Relaxed structures from a DFT study of randomly placed Ir vacancies in IrAl (Pm-3m); 11.8 per 100 lattice sites, or 24% of the Ir sites

They can include metastable forms, forms that only their symmetry keeps from distorting, and reference structures, such as a clean host or a free molecule. Many lattices were held, and may come from another functional. Learned potentials proposed many of the starting structures, and made any amorphous part.

A periodic cell (106 Al and 81 Ir atoms), relaxed in PBEsol with the lattice free:
187
Lattice="-0.0115 -11.7947 5.94 2.9569 -5.8932 -11.8772 14.8313 2.9642 2.9722" pbc="T T T"
Al 4.378 -7.434 -10.377
Ir 5.924 -8.831 -8.876
Ir 2.956 -5.876 -8.948
Ir 5.901 -5.896 -8.881
Ir 8.877 -5.882 -8.869
Ir 11.849 -5.881 -8.905
Al 4.353 -7.439 -7.474
Al 4.371 -4.337 -7.506
Al 4.318 -10.262 -7.364
Al 7.343 -10.268 -7.361
Al 13.378 -7.404 -7.431
Al 7.33 -7.35 -7.361
Al 10.387 -7.349 -7.392
Al 7.369 -4.42 -7.392
Al 10.345 -4.37 -7.386
Al 16.267 -4.355 -7.371
Al 13.378 -4.336 -7.428
Al 4.349 -13.176 -7.344
Ir 2.927 -14.795 -5.981
Ir 5.925 -14.753 -5.96
Ir 11.874 -2.908 -5.982
Ir 5.919 -11.829 -5.939
Ir 8.863 -11.719 -5.908
Ir 8.884 -8.818 -5.891
Ir 11.926 -8.828 -5.937
Ir 2.931 -8.684 -5.877
Ir 8.838 -5.868 -5.935
Ir 11.855 -5.85 -5.928
Ir 14.781 -5.849 -5.945
Ir 2.961 -3.048 -5.89
Al 10.355 -13.223 -4.557
Al 4.401 -10.335 -4.599
Al 16.392 -4.502 -4.583
Al 16.378 -1.44 -4.581
Al 4.403 -16.163 -4.452
Al 7.402 -16.193 -4.502
Al 4.289 -13.295 -4.457
Al 7.499 -13.257 -4.462
Al 13.304 -13.176 -4.504
Al 10.428 -10.39 -4.48
Al 13.383 -10.337 -4.495
Al 7.352 -7.361 -4.479
Al 4.419 -7.321 -4.463
Al 1.452 -4.527 -4.548
Al 4.434 -4.359 -4.457
Al 7.449 -4.384 -4.52
Al 10.3 -4.335 -4.51
Al 10.276 -1.521 -4.514
Al 13.407 -1.507 -4.485
Al 7.336 -10.287 -4.447
Al 13.455 -7.356 -4.435
Al 10.386 -7.337 -4.442
Al 16.326 -7.333 -4.426
Al 13.4 -4.422 -4.44
Al 16.382 -10.157 -4.31
Ir 14.804 -14.723 -3.056
Ir 5.867 -5.887 -3.066
Ir 8.911 -14.753 -2.981
Ir 5.977 -14.737 -2.984
Ir 11.843 -14.695 -2.995
Ir 5.856 -11.81 -3.027
Ir 11.884 -11.791 -2.964
Ir 2.947 -8.844 -2.957
Ir 5.881 -8.836 -2.977
Ir 8.869 -8.822 -2.973
Ir 11.841 -8.839 -2.978
Ir 8.865 -5.835 -2.967
Ir 11.865 -5.849 -2.971
Ir 5.976 -3.017 -3.03
Ir 11.886 -2.941 -3.02
Ir 2.923 -11.789 -2.95
Ir 14.784 -8.882 -2.947
Ir 8.891 -2.912 -2.916
Al 7.473 -13.193 -1.579
Al 7.431 -10.376 -1.575
Al 10.282 -10.371 -1.551
Al 16.335 -7.391 -1.616
Al 13.413 -7.261 -1.551
Al 13.434 -1.583 -1.607
Al 4.488 -1.524 -1.583
Al 4.46 -13.394 -1.469
Al 13.475 -13.257 -1.506
Al 10.252 -13.231 -1.526
Al 16.218 -13.201 -1.487
Al 13.377 -10.368 -1.511
Al 16.367 -10.379 -1.505
Al 4.435 -10.331 -1.476
Al 7.389 -7.359 -1.508
Al 1.562 -7.304 -1.496
Al 4.364 -7.281 -1.55
Al 10.361 -7.348 -1.493
Al 1.534 -4.434 -1.501
Al 16.243 -4.398 -1.493
Al 1.526 -1.549 -1.549
Al 7.268 -1.428 -1.524
Al 1.474 -10.315 -1.446
Al 4.536 -4.299 -1.404
Al 7.371 -4.349 -1.397
Al 10.431 -4.342 -1.434
Al 13.273 -4.328 -1.415
Al 10.451 -1.468 -1.428
Ir 2.985 -11.836 0.043
Ir 5.928 -11.817 -0.043
Ir 8.837 -11.791 0.024
Ir 11.797 -11.81 -0.023
Ir 14.788 -11.765 0.033
Ir 11.849 -8.853 -0.03
Ir 2.992 -8.829 0.035
Ir 5.922 -8.836 0.011
Ir 8.859 -8.824 0.009
Ir 14.826 -8.795 -0.013
Ir 5.935 -5.904 -0.026
Ir 8.888 -5.857 -0.002
Ir 11.859 -5.878 0.014
Ir 14.829 -5.839 0.02
Ir 2.948 -2.971 -0.015
Ir 14.852 -2.919 0.001
Ir 8.866 -0.062 0.016
Ir 14.815 -0.057 -0.038
Ir 2.972 -0.047 -0.018
Ir 3.009 -5.841 0.051
Ir 8.936 -2.933 0.057
Ir 5.901 -0.026 0.055
Al 16.371 -10.356 1.432
Al 10.416 1.397 1.43
Al 13.291 1.405 1.41
Al 1.487 -10.31 1.509
Al 10.358 -10.319 1.495
Al 13.327 -10.298 1.483
Al 10.367 -7.38 1.488
Al 13.354 -7.369 1.497
Al 1.509 -7.348 1.513
Al 4.568 -4.399 1.529
Al 7.292 -4.431 1.537
Al 10.434 -4.359 1.515
Al 13.319 -4.353 1.515
Al 4.48 -1.562 1.456
Al 7.339 -1.546 1.485
Al 10.432 -1.471 1.522
Al 13.271 -1.506 1.507
Al 1.536 -13.339 1.557
Al 4.502 -13.308 1.553
Al 7.31 -13.19 1.563
Al 4.514 -10.395 1.555
Al 7.346 -10.377 1.556
Al 4.495 -7.277 1.569
Al 7.373 -7.29 1.553
Al 1.39 -4.337 1.593
Ir 14.784 -0.004 2.927
Ir 14.812 2.918 2.936
Ir 2.956 -11.786 2.98
Ir 8.895 -11.79 3.02
Ir 11.878 -11.836 2.961
Ir 14.853 -11.806 2.953
Ir 11.849 -8.851 2.988
Ir 3.008 -8.799 3.003
Ir 5.943 -8.822 2.973
Ir 8.867 -8.838 3.003
Ir 14.833 -8.846 2.993
Ir 8.926 -5.882 2.967
Ir 11.878 -5.855 2.993
Ir 14.834 -5.856 3.004
Ir 2.952 -5.849 3.028
Ir 8.896 -2.955 2.992
Ir 14.841 -2.924 2.974
Ir 11.86 -0.034 2.982
Ir 5.928 -2.939 3.066
Al 1.48 -10.346 4.447
Al 10.425 -10.411 4.518
Al 13.292 -10.397 4.483
Al 4.532 -10.346 4.457
Al 7.315 -10.316 4.491
Al 4.562 -7.382 4.507
Al 10.338 -7.306 4.502
Al 13.305 -7.294 4.511
Al 7.434 -4.522 4.477
Al 10.363 -4.447 4.494
Al 13.277 -4.391 4.475
Al 7.399 -7.322 4.565
Al 13.427 -1.355 4.593
Ir 8.928 -8.868 5.933
Ir 14.792 -8.87 5.927
Ir 11.861 -8.815 5.906
Ir 14.761 -2.964 5.913
Ir 14.814 -5.887 5.96
Al 7.38 -10.27 7.364
Al 13.273 -7.295 7.415

A periodic cell (106 Al and 81 Ir atoms), relaxed in PBEsol with the lattice free:
187
Lattice="-2.9558 11.8444 5.927 2.9395 -5.9384 11.8781 14.7486 2.9617 -0.0166" pbc="T T T"
Al 13.386 4.313 1.335
Al 7.469 1.44 1.406
Al 10.335 1.424 1.389
Al 1.35 1.503 1.487
Al 4.421 1.496 1.458
Al 7.385 4.462 1.491
Al 10.426 4.521 1.537
Ir 5.932 2.948 2.929
Ir 11.831 2.935 2.897
Ir 2.916 0.009 2.969
Ir 5.918 0.002 2.954
Ir 2.983 2.943 3.045
Ir 8.893 2.956 2.996
Ir 14.718 2.956 2.982
Ir -0.086 5.918 2.962
Ir 5.875 5.917 3.02
Ir 8.885 5.932 2.959
Al 1.329 4.283 4.338
Al 1.392 1.56 4.41
Al 4.432 4.408 4.449
Al 10.455 4.447 4.4
Al -1.546 7.343 4.386
Al 13.189 7.422 4.359
Al 10.371 10.269 4.383
Al 1.509 -1.483 4.512
Al 4.369 -1.467 4.488
Al 4.432 1.456 4.485
Al 7.33 1.507 4.478
Al 10.418 1.53 4.498
Al 13.212 1.519 4.519
Al 7.348 4.368 4.47
Al 13.165 4.362 4.481
Al 1.511 7.337 4.453
Al 7.384 7.451 4.507
Al 10.244 7.508 4.502
Al 4.498 10.354 4.502
Al 4.488 7.472 4.555
Al 7.393 10.337 4.577
Ir 5.852 0.005 5.935
Ir 8.859 0.006 5.936
Ir -0.114 2.934 5.937
Ir 0.039 5.872 5.894
Ir 5.903 5.879 5.929
Ir 8.861 5.867 5.908
Ir 11.76 5.973 5.904
Ir -0.006 8.86 5.922
Ir 2.955 8.92 5.946
Ir 11.788 11.778 5.909
Ir -0.033 11.852 5.909
Ir 2.989 11.871 5.913
Ir 11.774 -0.05 5.986
Ir 14.75 0.021 5.958
Ir 8.857 2.924 5.954
Ir 14.827 2.984 5.95
Ir 11.786 8.88 5.955
Al 13.206 1.543 7.347
Al 10.419 4.395 7.337
Al 4.372 4.5 7.331
Al 1.534 7.322 7.345
Al 4.393 7.382 7.329
Al 10.209 7.463 7.339
Al 7.378 10.327 7.25
Al -1.602 10.449 7.325
Al 10.251 10.377 7.346
Al 10.305 13.305 7.254
Al 4.254 -1.486 7.39
Al 4.386 1.463 7.37
Al 7.365 1.461 7.422
Al 10.348 1.466 7.429
Al 1.399 4.363 7.441
Al 13.138 4.38 7.365
Al -1.468 7.395 7.436
Al 4.501 10.348 7.362
Al 1.455 10.39 7.402
Al 1.613 -1.446 7.465
Al 7.453 -1.428 7.48
Al 7.398 4.462 7.452
Al 7.466 7.308 7.467
Al 13.247 7.379 7.455
Al 10.346 -1.495 7.566
Al 1.344 1.609 7.583
Ir 5.842 -0.012 8.846
Ir 14.699 2.94 8.848
Ir 3.019 2.976 8.775
Ir 8.847 -3 8.91
Ir 5.837 -2.939 8.886
Ir 11.842 0.047 8.924
Ir 14.82 -0.004 8.879
Ir 5.91 2.952 8.909
Ir 8.846 2.969 8.88
Ir 11.746 2.998 8.935
Ir -0.024 5.917 8.902
Ir 2.893 5.917 8.925
Ir 5.858 5.906 8.89
Ir -0.019 8.93 8.884
Ir 2.944 8.89 8.894
Ir 5.925 8.865 8.864
Ir 8.844 8.891 8.854
Ir 11.776 8.851 8.914
Ir 5.927 11.836 8.85
Ir 8.833 11.83 8.867
Ir 11.772 11.851 8.887
Al 4.339 -1.488 10.311
Al 10.335 -1.484 10.287
Al 13.226 -1.531 10.304
Al 7.427 -1.433 10.322
Al 4.277 1.399 10.301
Al 10.245 1.389 10.34
Al 7.433 7.324 10.309
Al 13.267 7.349 10.331
Al 10.302 7.365 10.332
Al 4.297 -4.458 10.39
Al 16.329 -1.517 10.369
Al 1.477 1.469 10.373
Al 7.322 1.474 10.4
Al 16.146 1.665 10.437
Al 1.458 4.267 10.359
Al 13.396 4.349 10.438
Al 4.392 4.409 10.414
Al 7.355 4.443 10.379
Al 10.314 4.47 10.355
Al 4.414 7.421 10.384
Al 1.405 7.483 10.434
Al 4.443 10.356 10.373
Al 7.374 10.351 10.372
Al 10.322 10.377 10.39
Al 13.312 10.443 10.427
Al 13.354 1.541 10.451
Ir 8.841 -2.952 11.838
Ir 14.689 -2.975 11.815
Ir 5.885 -0.03 11.816
Ir 8.819 2.933 11.831
Ir 0.007 5.914 11.829
Ir 11.758 5.917 11.821
Ir 5.848 -2.985 11.861
Ir 2.921 -2.914 11.865
Ir 11.794 -2.928 11.896
Ir 3.003 -0.004 11.909
Ir 8.831 -0.012 11.898
Ir 11.815 0.012 11.853
Ir 14.785 0.016 11.875
Ir 11.799 2.953 11.872
Ir 2.946 5.908 11.872
Ir 5.893 5.918 11.873
Ir 8.835 5.888 11.859
Ir 14.687 5.896 11.868
Ir 8.847 8.839 11.862
Ir 2.933 8.923 11.887
Ir 5.935 8.888 11.901
Ir 11.798 8.88 11.86
Al 1.562 1.568 13.188
Al 16.19 1.511 13.331
Al 1.545 4.349 13.26
Al 7.288 4.331 13.294
Al 4.422 4.392 13.341
Al 13.245 7.375 13.342
Al 1.424 7.451 13.327
Al 13.33 10.417 13.317
Al 7.282 -1.434 13.417
Al 4.514 1.396 13.427
Al 7.243 1.436 13.375
Al 10.303 1.451 13.353
Al 13.329 1.457 13.363
Al 10.314 4.416 13.352
Al 13.295 4.384 13.353
Al 4.406 7.395 13.353
Al 7.47 7.435 13.447
Al 10.272 7.427 13.426
Al 10.271 10.279 13.429
Al 4.457 -1.49 13.477
Ir 8.82 2.905 14.831
Ir 11.789 2.928 14.827
Ir 2.942 2.951 14.84
Ir 0.029 5.91 14.755
Ir 2.928 5.923 14.829
Ir 5.92 5.901 14.839
Ir 14.737 5.895 14.82
Ir 11.841 8.862 14.822
Ir 5.871 2.927 14.895
Ir 8.858 5.825 14.871
Ir 11.788 5.875 14.887
Al 10.219 7.45 16.239
Al 4.397 4.449 16.323
Al 4.393 7.402 16.309
Al 7.5 7.412 16.311
Al 1.373 4.485 16.373
Al 13.287 7.4 16.408

A periodic cell (106 Al and 81 Ir atoms), relaxed in PBEsol with the lattice free:
187
Lattice="-0.0051 -5.9293 11.8481 -8.8476 8.8758 5.9188 -11.8274 -8.9045 -2.9622" pbc="T T T"
Al -13.305 -7.397 -1.506
Al -10.425 -7.378 -1.494
Ir -11.866 -8.888 0.023
Ir -14.732 -5.979 -0.028
Ir -8.918 -5.994 -0.037
Ir -8.853 -3.009 -0.007
Ir -5.909 -2.926 -0.017
Ir -0.063 0.024 0.026
Al -4.387 -4.517 1.422
Al -7.397 -1.461 1.449
Al -1.534 -1.452 1.429
Al -10.259 -1.407 1.382
Al -4.454 -1.441 1.429
Al -13.235 -7.423 1.491
Al -10.399 -7.406 1.529
Al -10.331 -4.559 1.475
Al -16.306 -4.548 1.535
Al -13.209 -4.529 1.458
Al -7.448 -4.541 1.52
Al -16.2 -1.47 1.558
Al -13.325 -1.434 1.558
Ir -14.702 -5.999 2.932
Ir -5.897 -5.94 2.94
Ir -11.767 -3 2.89
Ir -8.883 -2.989 2.928
Ir -5.923 -2.953 2.942
Ir -2.971 -2.94 2.933
Ir -17.763 0.006 2.933
Ir -11.734 0.011 2.929
Ir -2.979 0.023 2.921
Ir -5.887 2.921 2.942
Ir -8.915 -8.918 2.972
Ir -17.745 -2.981 2.955
Ir -14.743 -3.04 2.951
Ir -8.808 -0.014 2.976
Ir -5.889 0.021 2.97
Al -13.373 1.333 4.29
Al -13.322 -10.319 4.385
Al -10.418 -10.334 4.401
Al -13.243 -7.432 4.385
Al -10.351 -7.399 4.389
Al -7.48 -7.353 4.396
Al -16.314 -4.544 4.366
Al -13.141 -4.457 4.43
Al -7.468 -4.504 4.365
Al -4.449 -4.429 4.439
Al -19.218 -1.521 4.432
Al -13.286 -1.522 4.401
Al -1.507 -1.455 4.444
Al -16.18 -1.442 4.364
Al -16.187 1.351 4.372
Al -10.351 1.527 4.386
Al -7.425 1.54 4.402
Al -13.233 4.347 4.442
Al -10.348 4.356 4.429
Al -10.417 -4.365 4.535
Al -10.367 -1.557 4.5
Al -7.323 -1.414 4.524
Al -4.427 -1.441 4.472
Al -4.419 1.479 4.516
Al -7.351 4.334 4.458
Ir -11.831 0.005 5.847
Ir -11.87 -11.864 5.857
Ir -14.747 -8.898 5.939
Ir -11.847 -8.899 5.925
Ir -8.881 -8.909 5.928
Ir -11.778 -5.959 5.936
Ir -14.722 -5.937 5.873
Ir -5.947 -5.92 5.891
Ir -17.751 -3.002 5.91
Ir -14.778 -2.994 5.873
Ir -8.807 -2.949 5.921
Ir -5.868 -2.944 5.924
Ir -2.936 -2.945 5.912
Ir -17.76 -0.029 5.919
Ir -14.735 2.902 5.926
Ir -8.901 2.916 5.899
Ir -11.814 5.903 5.917
Ir -8.872 5.862 5.91
Ir -8.889 -5.907 5.952
Ir -14.761 -0.027 5.956
Ir -8.89 0.041 5.975
Al -4.395 1.478 7.34
Al -10.346 -7.444 7.432
Al -1.468 -4.501 7.379
Al -13.262 -4.435 7.358
Al -10.326 -4.299 7.425
Al -19.266 -1.472 7.437
Al -16.265 -1.513 7.38
Al -13.168 -1.479 7.417
Al -7.361 -1.445 7.402
Al -4.39 -1.408 7.363
Al -13.179 1.417 7.439
Al -10.329 4.325 7.423
Al -7.358 4.309 7.384
Al -13.29 -10.453 7.452
Al -10.433 -10.467 7.451
Al -16.163 -7.366 7.47
Al -7.333 -7.364 7.46
Al -4.51 -7.372 7.462
Al -13.334 -7.339 7.474
Al -16.157 -4.517 7.461
Al -4.518 -4.496 7.453
Al -7.375 -4.424 7.509
Al -10.398 -1.53 7.46
Al -10.439 1.434 7.496
Al -16.324 1.506 7.461
Al -7.392 1.567 7.451
Ir -14.78 -2.943 8.845
Ir -8.89 -11.895 8.868
Ir -14.756 -8.926 8.924
Ir -11.844 -8.94 8.915
Ir -8.872 -8.946 8.87
Ir -5.908 -8.921 8.895
Ir -8.831 -5.96 8.919
Ir -17.744 -5.943 8.94
Ir -11.797 -5.93 8.919
Ir -2.998 -5.909 8.901
Ir -17.741 -3.022 8.887
Ir -11.866 -3.029 8.918
Ir -2.914 -2.977 8.899
Ir -5.863 -2.898 8.861
Ir -14.788 -0.003 8.908
Ir -8.816 0.032 8.905
Ir -5.836 0.07 8.878
Ir -11.791 2.969 8.926
Ir -5.861 2.962 8.938
Ir -8.876 5.876 8.861
Al -7.489 -4.348 10.22
Al -10.39 -1.457 10.229
Al -13.312 -7.373 10.346
Al -7.398 -7.395 10.344
Al -1.372 -4.526 10.282
Al -4.444 -4.439 10.349
Al -7.399 -1.498 10.305
Al -13.228 1.368 10.313
Al -10.436 1.363 10.297
Al -7.396 4.4 10.333
Al -13.274 -10.446 10.41
Al -10.394 -10.435 10.361
Al -7.403 -10.41 10.384
Al -16.221 -7.418 10.36
Al -10.279 -7.358 10.444
Al -4.451 -7.364 10.359
Al -19.254 -4.507 10.394
Al -10.226 -4.456 10.373
Al -16.138 -4.404 10.416
Al -13.421 -4.401 10.428
Al -16.184 -1.582 10.443
Al -13.293 -1.502 10.399
Al -4.364 -1.535 10.421
Al -7.386 1.512 10.392
Al -10.299 4.369 10.358
Ir -11.814 -8.901 11.833
Ir -17.718 -5.948 11.849
Ir -11.85 -5.891 11.844
Ir -5.946 -3.052 11.792
Ir -17.763 -3.005 11.843
Ir -8.861 -2.913 11.847
Ir -8.865 5.874 11.798
Ir -14.776 -8.96 11.868
Ir -14.779 -5.995 11.856
Ir -11.745 -2.979 11.853
Ir -14.774 -0.005 11.865
Ir -11.817 -0.034 11.906
Ir -8.857 0.043 11.852
Ir -5.893 -0.009 11.868
Ir -11.831 2.934 11.855
Al -4.435 -4.444 13.223
Al -16.172 -1.602 13.246
Al -19.331 -4.462 13.305
Al -10.238 -4.512 13.26
Al -16.127 -4.44 13.301
Al -13.29 -1.64 13.322
Al -4.387 -1.576 13.274
Al -10.326 1.498 13.329
Al -13.303 -4.385 13.365
Al -7.492 -4.401 13.354
Al -10.364 -1.541 13.392
Al -7.405 -1.524 13.372
Al -7.41 1.494 13.359
Ir -8.874 -0.021 14.818
Ir -5.903 -0.029 14.827
Ir -14.768 -2.993 14.865
Ir -11.807 -0.035 14.862
Al -7.449 1.533 16.236
Al -10.354 1.559 16.301
